Relaxed structures from a DFT study of the etch step (*Si)SiH2(OH) + H2O(g) → *SiH + SiH2(OH)2(g) (H2O breaking the last Si-Si back bond) on Si(111), with one H on each top Si atom

They can include metastable forms, forms that only their symmetry keeps from distorting, and reference structures, such as a clean host or a free molecule. Many lattices were held, and may come from another functional. Learned potentials proposed many of the starting structures, and made any amorphous part.

A slab (20 H, 1 O and 55 Si atoms), relaxed in r2SCAN+rVV10 with the first 27 atoms held:
76
Lattice="11.531 0 0 -5.7655 9.9861 0 0 0 25" pbc="T T F"
H 1.922 1.11 6
H 5.765 1.11 6
H 9.609 1.11 6
H 0 4.438 6
H 3.844 4.438 6
H 7.687 4.438 6
H -1.922 7.767 6
H 1.922 7.767 6
H 5.766 7.767 6
Si 1.922 1.11 7.496
Si 5.765 1.11 7.496
Si 9.609 1.11 7.496
Si 0 4.438 7.496
Si 3.844 4.438 7.496
Si 7.687 4.438 7.496
Si -1.922 7.767 7.496
Si 1.922 7.767 7.496
Si 5.766 7.767 7.496
Si 0 0 8.28
Si 3.844 0 8.28
Si 7.687 0 8.28
Si -1.922 3.329 8.28
Si 1.922 3.329 8.28
Si 5.766 3.329 8.28
Si -3.844 6.657 8.28
Si 0 6.657 8.28
Si 3.844 6.657 8.28
Si 0 0 10.628
Si 7.689 0 10.629
Si -1.921 3.328 10.629
Si 1.922 3.328 10.629
Si 5.767 3.33 10.628
Si -3.843 6.658 10.627
Si 0.002 6.655 10.626
Si 3.845 6.657 10.629
Si -1.922 9.985 10.627
Si 0.001 2.218 11.417
Si 3.845 2.217 11.409
Si 7.688 2.219 11.415
Si -1.92 5.548 11.41
Si 1.923 5.547 11.415
Si 5.769 5.549 11.416
Si -3.844 8.876 11.412
Si 0.001 8.874 11.408
Si 3.845 8.876 11.415
Si 0 2.219 13.769
Si 3.838 2.229 13.759
Si 7.693 2.224 13.768
Si -1.922 5.547 13.759
Si 1.923 5.544 13.765
Si 5.764 5.544 13.766
Si -3.844 8.876 13.762
Si 0 8.867 13.757
Si 3.846 8.875 13.767
Si 1.924 1.108 14.526
Si 5.764 1.106 14.499
Si 9.611 1.107 14.53
Si -0.001 4.439 14.527
Si 3.843 4.442 14.546
Si 7.69 4.443 14.532
Si -1.923 7.764 14.523
Si 1.924 7.765 14.524
Si 5.768 7.764 14.528
H 1.93 1.103 16.021
H 5.765 1.077 16.002
H 9.609 1.108 16.025
H -0.011 4.442 16.022
H 7.703 4.445 16.025
H -1.919 7.766 16.018
H 1.918 7.769 16.02
H 5.773 7.772 16.023
Si 3.865 4.372 16.893
H 5.311 2.642 17.089
O 5.164 3.523 17.449
H 2.575 3.79 17.358
H 4.002 5.736 17.457

A slab (20 H, 1 O and 55 Si atoms), relaxed in r2SCAN+rVV10 with the first 27 atoms held:
76
Lattice="11.531 0 0 -5.7655 9.9861 0 0 0 25" pbc="T T F"
H 1.922 1.11 6
H 5.765 1.11 6
H 9.609 1.11 6
H 0 4.438 6
H 3.844 4.438 6
H 7.687 4.438 6
H -1.922 7.767 6
H 1.922 7.767 6
H 5.766 7.767 6
Si 1.922 1.11 7.496
Si 5.765 1.11 7.496
Si 9.609 1.11 7.496
Si 0 4.438 7.496
Si 3.844 4.438 7.496
Si 7.687 4.438 7.496
Si -1.922 7.767 7.496
Si 1.922 7.767 7.496
Si 5.766 7.767 7.496
Si 0 0 8.28
Si 3.844 0 8.28
Si 7.687 0 8.28
Si -1.922 3.329 8.28
Si 1.922 3.329 8.28
Si 5.766 3.329 8.28
Si -3.844 6.657 8.28
Si 0 6.657 8.28
Si 3.844 6.657 8.28
Si 0 0 10.628
Si 3.844 0 10.627
Si -1.921 3.327 10.629
Si 1.923 3.328 10.629
Si 5.765 3.327 10.628
Si -3.842 6.659 10.627
Si 0.002 6.657 10.626
Si 3.844 6.657 10.629
Si 1.923 9.985 10.629
Si 0.001 2.218 11.415
Si 3.844 2.216 11.417
Si 7.688 2.218 11.414
Si -1.92 5.548 11.409
Si 1.923 5.547 11.415
Si 5.768 5.548 11.409
Si -3.843 8.877 11.412
Si 0 8.875 11.41
Si 3.845 8.876 11.417
Si 0.002 2.218 13.766
Si 3.846 2.223 13.767
Si 7.686 2.211 13.767
Si 1.924 5.549 13.765
Si 5.754 5.549 13.758
Si -1.916 5.552 13.759
Si -3.843 8.878 13.762
Si 0.001 8.877 13.757
Si 3.844 8.877 13.769
Si 1.925 1.11 14.528
Si 5.764 1.104 14.531
Si 9.612 1.11 14.53
Si 0.002 4.438 14.525
Si 3.839 4.438 14.546
Si 7.687 4.44 14.499
Si -1.92 7.77 14.523
Si 1.92 7.768 14.526
Si 5.769 7.767 14.526
H 1.921 1.102 16.023
H 5.77 1.089 16.024
H 9.611 1.112 16.025
H -0.005 4.44 16.02
H 7.705 4.451 16.002
H -1.919 7.766 16.018
H 1.911 7.774 16.021
H 5.777 7.765 16.021
Si 3.917 4.458 16.893
H 6.116 3.976 17.1
H 3.851 5.874 17.35
O 5.266 3.69 17.45
H 2.768 3.719 17.466

A slab (20 H, 1 O and 55 Si atoms), relaxed in r2SCAN+rVV10 with the first 27 atoms held:
76
Lattice="11.531 0 0 -5.7655 9.9861 0 0 0 25" pbc="T T F"
H 1.922 1.11 6
H 5.765 1.11 6
H 9.609 1.11 6
H 0 4.438 6
H 3.844 4.438 6
H 7.687 4.438 6
H -1.922 7.767 6
H 1.922 7.767 6
H 5.766 7.767 6
Si 1.922 1.11 7.496
Si 5.765 1.11 7.496
Si 9.609 1.11 7.496
Si 0 4.438 7.496
Si 3.844 4.438 7.496
Si 7.687 4.438 7.496
Si -1.922 7.767 7.496
Si 1.922 7.767 7.496
Si 5.766 7.767 7.496
Si 0 0 8.28
Si 3.844 0 8.28
Si 7.687 0 8.28
Si -1.922 3.329 8.28
Si 1.922 3.329 8.28
Si 5.766 3.329 8.28
Si -3.844 6.657 8.28
Si 0 6.657 8.28
Si 3.844 6.657 8.28
Si 0 0 10.628
Si 3.844 0 10.627
Si 7.689 0.001 10.628
Si 1.923 3.327 10.63
Si 5.766 3.329 10.629
Si 9.609 3.327 10.628
Si -3.842 6.658 10.627
Si 0.002 6.657 10.625
Si 3.846 6.657 10.63
Si 0.001 2.218 11.416
Si 3.846 2.217 11.416
Si 7.688 2.219 11.419
Si -1.919 5.547 11.407
Si 1.923 5.548 11.412
Si 5.769 5.548 11.417
Si -3.843 8.876 11.412
Si 0.001 8.875 11.406
Si 3.845 8.877 11.416
Si 0 2.218 13.769
Si 3.846 2.218 13.768
Si 7.685 2.221 13.771
Si -1.923 5.548 13.753
Si 1.92 5.55 13.762
Si 5.769 5.546 13.768
Si -3.843 8.876 13.762
Si -0.001 8.879 13.752
Si 3.845 8.877 13.768
Si 1.923 1.108 14.527
Si 5.767 1.104 14.53
Si 9.607 1.11 14.529
Si -0.003 4.44 14.521
Si 3.842 4.44 14.529
Si 7.694 4.441 14.531
Si -1.918 7.766 14.515
Si 1.919 7.77 14.521
Si 5.768 7.767 14.527
H 1.921 1.099 16.022
H 5.769 1.073 16.023
H 9.601 1.111 16.025
H -0.012 4.446 16.017
H 7.723 4.454 16.023
H -1.914 7.764 16.011
H 1.908 7.776 16.016
H 5.775 7.775 16.022
Si 3.838 4.447 16.864
O 5.226 3.671 17.316
H 2.634 3.752 17.399
H 3.804 5.842 17.388
H 5.404 3.563 18.252

A slab (20 H, 1 O and 55 Si atoms), relaxed in r2SCAN+rVV10 with the first 27 atoms held:
76
Lattice="11.531 0 0 -5.7655 9.9861 0 0 0 25" pbc="T T F"
H 1.922 1.11 6
H 5.765 1.11 6
H 9.609 1.11 6
H 0 4.438 6
H 3.844 4.438 6
H 7.687 4.438 6
H -1.922 7.767 6
H 1.922 7.767 6
H 5.766 7.767 6
Si 1.922 1.11 7.496
Si 5.765 1.11 7.496
Si 9.609 1.11 7.496
Si 0 4.438 7.496
Si 3.844 4.438 7.496
Si 7.687 4.438 7.496
Si -1.922 7.767 7.496
Si 1.922 7.767 7.496
Si 5.766 7.767 7.496
Si 0 0 8.28
Si 3.844 0 8.28
Si 7.687 0 8.28
Si -1.922 3.329 8.28
Si 1.922 3.329 8.28
Si 5.766 3.329 8.28
Si -3.844 6.657 8.28
Si 0 6.657 8.28
Si 3.844 6.657 8.28
Si 0.002 0 10.627
Si 3.843 0 10.628
Si 7.688 0 10.628
Si -1.921 3.327 10.628
Si 1.922 3.327 10.629
Si 5.764 3.328 10.628
Si -3.842 6.657 10.627
Si 0.001 6.656 10.628
Si 3.845 6.655 10.628
Si 0.001 2.218 11.415
Si 3.844 2.217 11.416
Si 7.687 2.218 11.413
Si -1.921 5.547 11.412
Si 1.923 5.546 11.416
Si 5.769 5.548 11.411
Si -3.843 8.875 11.415
Si 0 8.875 11.412
Si 3.845 8.875 11.409
Si 0 2.218 13.765
Si 3.842 2.223 13.767
Si 7.688 2.218 13.762
Si -1.919 5.545 13.762
Si 1.928 5.534 13.767
Si 5.763 5.542 13.759
Si -3.844 8.876 13.766
Si -0.007 8.878 13.763
Si 3.851 8.878 13.759
Si 1.922 1.109 14.529
Si 5.766 1.111 14.525
Si 9.609 1.109 14.525
Si -0.001 4.435 14.531
Si 7.689 4.437 14.523
Si -1.923 7.762 14.526
Si 1.924 7.766 14.5
Si 5.766 7.76 14.523
Si 3.852 4.435 14.553
H 1.916 1.106 16.024
H 5.77 1.111 16.021
H 9.608 1.105 16.02
H -0.006 4.432 16.025
H 7.692 4.433 16.018
H -1.919 7.763 16.022
H 1.928 7.795 16.003
H 5.756 7.762 16.019
Si 3.819 4.493 16.914
H 2.389 6.239 17.099
H 5.124 5.031 17.39
H 3.644 3.127 17.462
O 2.547 5.371 17.484

A slab (22 H, 2 O and 55 Si atoms), relaxed in r2SCAN+rVV10 with the first 27 atoms held:
79
Lattice="11.531 0 0 -5.7655 9.9861 0 0 0 27.5" pbc="T T F"
H 1.922 1.11 6
H 5.765 1.11 6
H 9.609 1.11 6
H 0 4.438 6
H 3.844 4.438 6
H 7.687 4.438 6
H -1.922 7.767 6
H 1.922 7.767 6
H 5.766 7.767 6
Si 1.922 1.11 7.496
Si 5.765 1.11 7.496
Si 9.609 1.11 7.496
Si 0 4.438 7.496
Si 3.844 4.438 7.496
Si 7.687 4.438 7.496
Si -1.922 7.767 7.496
Si 1.922 7.767 7.496
Si 5.766 7.767 7.496
Si 0 0 8.28
Si 3.844 0 8.28
Si 7.687 0 8.28
Si -1.922 3.329 8.28
Si 1.922 3.329 8.28
Si 5.766 3.329 8.28
Si -3.844 6.657 8.28
Si 0 6.657 8.28
Si 3.844 6.657 8.28
Si 0 0.001 10.626
Si 3.845 0.002 10.627
Si 7.685 0 10.625
Si -1.921 3.327 10.627
Si 1.924 3.327 10.63
Si 5.763 3.33 10.632
Si 0.004 6.658 10.627
Si 3.848 6.654 10.631
Si 7.683 6.654 10.627
Si 0.002 2.219 11.415
Si 3.844 2.218 11.423
Si 7.687 2.217 11.409
Si -1.92 5.549 11.401
Si 1.925 5.546 11.416
Si 5.767 5.546 11.434
Si -3.842 8.874 11.4
Si -0.001 8.876 11.412
Si 3.842 8.876 11.405
Si -1.929 5.55 13.745
Si -3.837 8.881 13.744
Si 0.006 2.211 13.768
Si 3.845 2.228 13.777
Si 7.687 2.216 13.755
Si 1.941 5.542 13.768
Si 5.772 5.539 13.797
Si -0.003 8.877 13.761
Si 3.836 8.88 13.753
Si 1.928 1.101 14.531
Si 5.768 1.109 14.527
Si 9.608 1.109 14.521
Si -0.003 4.443 14.494
Si 7.705 4.425 14.534
Si -1.924 7.764 14.517
Si 1.92 7.765 14.521
Si 5.767 7.78 14.498
Si 3.854 4.437 14.583
H 1.915 1.057 16.022
H 5.782 1.101 16.022
H 9.606 1.103 16.017
H 7.749 4.402 16.023
H -0.047 4.466 15.996
H -1.935 7.758 16.013
H 1.922 7.774 16.017
H 5.749 7.859 15.996
Si 3.672 4.334 16.931
H 1.453 3.879 17.011
O 2.289 3.524 17.334
H 6.415 6.683 17.292
H 4.767 3.542 17.529
H 3.662 5.71 17.5
O 6.552 5.836 17.733
H 6.14 5.945 18.595

A slab (22 H, 2 O and 55 Si atoms), relaxed in r2SCAN+rVV10 with the first 27 atoms held:
79
Lattice="11.531 0 0 -5.7655 9.9861 0 0 0 27.5" pbc="T T F"
H 1.922 1.11 6
H 5.765 1.11 6
H 9.609 1.11 6
H 0 4.438 6
H 3.844 4.438 6
H 7.687 4.438 6
H -1.922 7.767 6
H 1.922 7.767 6
H 5.766 7.767 6
Si 1.922 1.11 7.496
Si 5.765 1.11 7.496
Si 9.609 1.11 7.496
Si 0 4.438 7.496
Si 3.844 4.438 7.496
Si 7.687 4.438 7.496
Si -1.922 7.767 7.496
Si 1.922 7.767 7.496
Si 5.766 7.767 7.496
Si 0 0 8.28
Si 3.844 0 8.28
Si 7.687 0 8.28
Si -1.922 3.329 8.28
Si 1.922 3.329 8.28
Si 5.766 3.329 8.28
Si -3.844 6.657 8.28
Si 0 6.657 8.28
Si 3.844 6.657 8.28
Si 0.002 0.002 10.626
Si 3.844 -0.001 10.627
Si 7.688 0.001 10.628
Si -1.921 3.329 10.628
Si 1.921 3.331 10.629
Si 5.768 3.329 10.628
Si -3.842 6.657 10.626
Si 0.002 6.657 10.63
Si 3.843 6.658 10.629
Si 0.002 2.219 11.415
Si 3.844 2.219 11.407
Si 7.689 2.219 11.415
Si -1.921 5.548 11.412
Si 1.923 5.548 11.424
Si 5.767 5.549 11.408
Si -3.843 8.876 11.411
Si 0.001 8.877 11.413
Si 3.846 8.878 11.41
Si 0.001 2.222 13.765
Si 3.848 2.214 13.754
Si 7.691 2.219 13.766
Si -1.919 5.547 13.761
Si 5.774 5.55 13.755
Si 1.92 5.551 13.779
Si -3.839 8.872 13.761
Si 0.002 8.877 13.762
Si 3.846 8.88 13.758
Si 1.924 1.106 14.515
Si 5.769 1.108 14.525
Si 9.614 1.109 14.527
Si -0.003 4.437 14.535
Si 3.853 4.436 14.505
Si 7.692 4.439 14.525
Si -1.917 7.765 14.525
Si 1.927 7.775 14.527
Si 5.766 7.768 14.52
H 1.934 1.092 16.012
H 5.757 1.114 16.021
H 9.612 1.104 16.021
H -0.024 4.432 16.027
H 3.887 4.42 16.003
H 7.683 4.444 16.021
H -1.919 7.765 16.02
H 1.93 7.8 16.02
H 5.764 7.762 16.016
H 2.482 2.881 17.218
H 1.978 5.741 17.52
O 1.99 3.199 17.979
Si 2.319 4.704 18.531
H 4.411 5.535 18.452
O 3.906 4.866 18.916
H 1.489 4.833 19.741

A slab (22 H, 2 O and 55 Si atoms), relaxed in r2SCAN+rVV10 with the first 27 atoms held:
79
Lattice="11.531 0 0 -5.7655 9.9861 0 0 0 27.5" pbc="T T F"
H 1.922 1.11 6
H 5.765 1.11 6
H 9.609 1.11 6
H 0 4.438 6
H 3.844 4.438 6
H 7.687 4.438 6
H -1.922 7.767 6
H 1.922 7.767 6
H 5.766 7.767 6
Si 1.922 1.11 7.496
Si 5.765 1.11 7.496
Si 9.609 1.11 7.496
Si 0 4.438 7.496
Si 3.844 4.438 7.496
Si 7.687 4.438 7.496
Si -1.922 7.767 7.496
Si 1.922 7.767 7.496
Si 5.766 7.767 7.496
Si 0 0 8.28
Si 3.844 0 8.28
Si 7.687 0 8.28
Si -1.922 3.329 8.28
Si 1.922 3.329 8.28
Si 5.766 3.329 8.28
Si -3.844 6.657 8.28
Si 0 6.657 8.28
Si 3.844 6.657 8.28
Si 3.845 0.002 10.626
Si 11.529 0 10.626
Si 1.923 3.329 10.629
Si 5.763 3.331 10.63
Si 9.609 3.326 10.627
Si 0.002 6.656 10.627
Si 3.843 6.655 10.63
Si 7.685 6.657 10.628
Si 1.919 9.983 10.627
Si 0.001 2.219 11.413
Si 3.844 2.218 11.417
Si 7.686 2.217 11.408
Si -1.922 5.547 11.405
Si 1.922 5.547 11.418
Si 5.766 5.549 11.424
Si -3.843 8.878 11.403
Si -0.002 8.874 11.414
Si 3.841 8.875 11.411
Si -3.846 8.879 13.749
Si 0 2.219 13.764
Si 3.844 2.227 13.767
Si 7.684 2.205 13.757
Si -1.917 5.544 13.752
Si 1.932 5.544 13.768
Si 5.751 5.546 13.781
Si 0.002 8.871 13.765
Si 3.835 8.877 13.76
Si 1.924 1.108 14.521
Si 5.761 1.103 14.526
Si 9.611 1.107 14.523
Si 0.004 4.438 14.524
Si 7.689 4.43 14.496
Si -1.928 7.764 14.513
Si 1.922 7.761 14.535
Si 5.763 7.778 14.514
Si 3.839 4.433 14.572
H 1.922 1.095 16.017
H 5.777 1.094 16.02
H 9.606 1.108 16.018
H -0.019 4.44 16.018
H 7.724 4.393 15.998
H -1.944 7.754 16.012
H 1.922 7.767 16.029
H 5.768 7.828 16.006
Si 3.846 4.426 16.93
H 4.802 3.37 17.372
H 2.484 4.065 17.392
H 7.429 5.68 17.372
O 4.228 5.893 17.541
H 5.178 6.072 17.7
H 7.264 7.14 17.794
O 6.936 6.252 17.975

A slab (22 H, 2 O and 55 Si atoms), relaxed in r2SCAN+rVV10 with the first 27 atoms held:
79
Lattice="11.531 0 0 -5.7655 9.9861 0 0 0 27.5" pbc="T T F"
H 1.922 1.11 6
H 5.765 1.11 6
H 9.609 1.11 6
H 0 4.438 6
H 3.844 4.438 6
H 7.687 4.438 6
H -1.922 7.767 6
H 1.922 7.767 6
H 5.766 7.767 6
Si 1.922 1.11 7.496
Si 5.765 1.11 7.496
Si 9.609 1.11 7.496
Si 0 4.438 7.496
Si 3.844 4.438 7.496
Si 7.687 4.438 7.496
Si -1.922 7.767 7.496
Si 1.922 7.767 7.496
Si 5.766 7.767 7.496
Si 0 0 8.28
Si 3.844 0 8.28
Si 7.687 0 8.28
Si -1.922 3.329 8.28
Si 1.922 3.329 8.28
Si 5.766 3.329 8.28
Si -3.844 6.657 8.28
Si 0 6.657 8.28
Si 3.844 6.657 8.28
Si 0.001 -0.001 10.627
Si -1.92 3.33 10.627
Si 1.922 3.33 10.628
Si 5.767 3.332 10.628
Si -3.843 6.657 10.629
Si 0.001 6.659 10.628
Si 3.848 6.656 10.63
Si -1.922 9.985 10.628
Si 1.922 9.984 10.625
Si 0.001 2.218 11.412
Si 3.846 2.219 11.407
Si 7.689 2.217 11.402
Si -1.919 5.549 11.414
Si 1.924 5.55 11.412
Si 5.771 5.549 11.426
Si -3.842 8.875 11.414
Si 0 8.879 11.416
Si 3.844 8.876 11.409
Si 7.696 2.223 13.747
Si 0.001 2.22 13.763
Si 3.839 2.226 13.754
Si 1.921 5.549 13.762
Si -1.917 5.551 13.762
Si 5.774 5.551 13.782
Si -3.844 8.872 13.764
Si -0.005 8.873 13.769
Si 3.848 8.874 13.756
Si 1.923 1.106 14.519
Si 5.769 1.118 14.5
Si 9.61 1.106 14.517
Si 0.001 4.438 14.526
Si 3.845 4.443 14.531
Si 7.702 4.432 14.526
Si -1.926 7.765 14.538
Si 1.926 7.771 14.523
Si 5.764 7.772 14.538
H 1.926 1.107 16.014
H 5.772 1.132 16.005
H 9.601 1.109 16.012
H 0.001 4.439 16.021
H 7.747 4.382 16.014
H -1.925 7.765 16.031
H 1.927 7.771 16.019
H 5.755 7.791 16.03
Si 3.832 4.396 16.874
H 5.595 2.99 17.15
H 2.699 3.56 17.355
H 3.699 5.757 17.443
O 5.273 3.833 17.487
H 6.548 5.255 17.811
O 7.094 6.056 17.826
H 6.851 6.504 18.641

A slab (22 H, 2 O and 55 Si atoms), relaxed in r2SCAN+rVV10 with the first 27 atoms held:
79
Lattice="11.531 0 0 -5.7655 9.9861 0 0 0 27.5" pbc="T T F"
H 1.922 1.11 6
H 5.765 1.11 6
H 9.609 1.11 6
H 0 4.438 6
H 3.844 4.438 6
H 7.687 4.438 6
H -1.922 7.767 6
H 1.922 7.767 6
H 5.766 7.767 6
Si 1.922 1.11 7.496
Si 5.765 1.11 7.496
Si 9.609 1.11 7.496
Si 0 4.438 7.496
Si 3.844 4.438 7.496
Si 7.687 4.438 7.496
Si -1.922 7.767 7.496
Si 1.922 7.767 7.496
Si 5.766 7.767 7.496
Si 0 0 8.28
Si 3.844 0 8.28
Si 7.687 0 8.28
Si -1.922 3.329 8.28
Si 1.922 3.329 8.28
Si 5.766 3.329 8.28
Si -3.844 6.657 8.28
Si 0 6.657 8.28
Si 3.844 6.657 8.28
Si 0 0 10.627
Si 7.689 0.005 10.631
Si 1.922 3.328 10.628
Si 5.771 3.327 10.631
Si 9.606 3.325 10.631
Si -3.843 6.658 10.626
Si 0.002 6.653 10.624
Si 3.844 6.658 10.627
Si -1.921 9.984 10.626
Si 0 2.219 11.414
Si 3.846 2.218 11.407
Si 7.688 2.219 11.441
Si -1.921 5.546 11.408
Si 1.923 5.546 11.413
Si 5.767 5.549 11.407
Si -3.843 8.877 11.411
Si 0.003 8.872 11.402
Si 3.844 8.876 11.413
Si 0.001 8.867 13.748
Si -0.004 2.217 13.765
Si 3.842 2.222 13.755
Si 7.693 2.222 13.806
Si -1.925 5.546 13.755
Si 1.921 5.547 13.763
Si 5.766 5.548 13.753
Si -3.842 8.875 13.761
Si 3.845 8.879 13.762
Si 1.923 1.11 14.519
Si 5.76 1.094 14.512
Si 9.617 1.103 14.547
Si -0.004 4.438 14.522
Si 3.846 4.443 14.529
Si 7.685 4.452 14.535
Si -1.919 7.764 14.518
Si 1.925 7.767 14.522
Si 5.766 7.766 14.52
H 5.73 1.02 16.007
H 1.935 1.112 16.017
H 9.65 1.081 16.038
H -0.014 4.441 16.016
H 7.688 4.51 16.026
H -1.912 7.767 16.013
H 1.918 7.765 16.018
H 5.771 7.768 16.015
Si 3.871 4.389 16.874
H 4.913 2.393 17.083
O 4.983 3.29 17.434
H 2.509 4.064 17.38
H 4.295 5.69 17.442
O 7.645 2.251 17.659
H 6.896 2.86 17.748
H 8.195 2.424 18.427

A slab (22 H, 2 O and 55 Si atoms), relaxed in r2SCAN+rVV10 with the first 27 atoms held:
79
Lattice="11.531 0 0 -5.7655 9.9861 0 0 0 27.5" pbc="T T F"
H 1.922 1.11 6
H 5.765 1.11 6
H 9.609 1.11 6
H 0 4.438 6
H 3.844 4.438 6
H 7.687 4.438 6
H -1.922 7.767 6
H 1.922 7.767 6
H 5.766 7.767 6
Si 1.922 1.11 7.496
Si 5.765 1.11 7.496
Si 9.609 1.11 7.496
Si 0 4.438 7.496
Si 3.844 4.438 7.496
Si 7.687 4.438 7.496
Si -1.922 7.767 7.496
Si 1.922 7.767 7.496
Si 5.766 7.767 7.496
Si 0 0 8.28
Si 3.844 0 8.28
Si 7.687 0 8.28
Si -1.922 3.329 8.28
Si 1.922 3.329 8.28
Si 5.766 3.329 8.28
Si -3.844 6.657 8.28
Si 0 6.657 8.28
Si 3.844 6.657 8.28
Si 0 -0.001 10.627
Si -1.921 3.33 10.628
Si 1.92 3.33 10.628
Si 5.765 3.332 10.628
Si 0 6.66 10.628
Si 3.847 6.657 10.629
Si 7.687 6.657 10.628
Si -1.924 9.984 10.628
Si 1.921 9.985 10.626
Si 0 2.218 11.414
Si 3.844 2.218 11.407
Si 7.688 2.218 11.404
Si -1.921 5.55 11.413
Si 1.922 5.55 11.411
Si 5.768 5.549 11.424
Si -3.844 8.875 11.415
Si -0.001 8.879 11.416
Si 3.844 8.876 11.411
Si 7.693 2.223 13.749
Si 0 2.219 13.765
Si 3.835 2.225 13.755
Si -1.921 5.551 13.762
Si 1.918 5.55 13.76
Si 5.769 5.551 13.779
Si -3.847 8.872 13.766
Si -0.005 8.874 13.768
Si 3.848 8.874 13.76
Si 1.921 1.105 14.523
Si 5.766 1.118 14.502
Si 9.608 1.107 14.519
Si -0.001 4.439 14.525
Si 3.84 4.443 14.53
Si 7.696 4.434 14.525
Si -1.926 7.766 14.535
Si 1.924 7.771 14.524
Si 5.764 7.77 14.544
H 1.925 1.101 16.018
H 5.768 1.134 16.006
H 9.6 1.11 16.015
H 0.003 4.441 16.02
H 7.73 4.398 16.015
H -1.923 7.765 16.028
H 1.923 7.772 16.019
H 5.755 7.784 16.035
Si 3.81 4.409 16.872
H 5.575 3.007 17.143
H 2.67 3.577 17.343
H 3.675 5.773 17.432
O 5.246 3.841 17.494
H 6.48 5.299 17.865
O 6.97 6.134 17.904
H 7.268 6.201 18.815

A free molecule (4 H, 2 O and 1 Si atoms), relaxed in r2SCAN+rVV10:
7
pbc="F F F"
Si 0.377 0.128 0.141
H 1.22 0.969 1.003
H 1.154 -0.749 -0.776
O -0.526 1.164 -0.754
H -0.82 0.886 -1.622
O -0.501 -0.796 1.169
H -0.903 -1.601 0.839
